Relaxed point defects in ScNi4As2 (Cmmm)

Each is one defect in a periodic cell, named by the atoms that it adds and removes. Nearby atoms may have rearranged, and its site needn't be the most stable one. Unless it was free, the lattice is the bulk crystal's, which may come from another functional.

One interstitial C atom (As14CNi28Sc7), relaxed in r2SCAN with the lattice free:
50
Lattice="-7.6937 0.0001 3.8462 5.7726 -6.5285 3.8509 11.5452 0 7.7017" pbc="T T T"
As 1.942 -1.301 1.913
Ni 3.864 -4.079 3.83
Ni -1.91 -2.497 3.83
Ni 1.934 -2.485 3.834
Sc -3.834 -0.007 3.839
Sc 0.045 -0.042 3.824
Sc 3.864 -0.026 3.83
As 7.659 -5.335 5.697
Ni -1.897 -4.106 5.746
Ni 7.735 -2.422 5.718
As 5.785 -1.301 5.746
As 0.017 -5.292 5.753
As 3.874 -5.227 5.763
Ni 1.93 -4.106 5.759
Ni 5.805 -4.069 5.779
Ni -3.828 -2.458 5.75
Ni 3.862 -2.458 5.756
Ni 0.017 -2.449 5.753
As -1.913 -1.29 5.756
As 1.946 -1.29 5.75
Ni 0.021 -4.082 7.669
Ni 7.774 -4.129 7.684
C 9.636 -4.064 7.681
Ni 11.498 -4.129 7.678
Ni 3.899 -4.043 7.681
Ni -1.9 -2.485 7.672
Ni 1.944 -2.497 7.675
Ni 5.842 -2.447 7.684
Ni 9.636 -2.24 7.681
Sc -0.011 -0.042 7.682
Sc 3.867 -0.007 7.667
As 3.933 -5.323 9.532
Ni 9.632 -4.148 9.541
As 1.94 -1.179 9.519
Ni 13.467 -4.069 9.583
Ni 5.789 -4.044 9.604
Ni 3.85 -2.405 9.574
Ni 7.729 -2.405 9.634
Ni 11.538 -2.422 9.644
As 5.789 -1.263 9.604
As 7.646 -5.323 9.675
As 11.614 -5.335 9.665
Ni 1.946 -4.148 9.666
As 9.639 -1.179 9.689
Sc 13.496 -6.503 11.542
Ni 11.557 -4.082 11.539
Ni 7.68 -4.043 11.527
Ni 5.737 -2.447 11.523
As 7.705 -5.227 13.444
Sc 9.628 -6.503 15.367
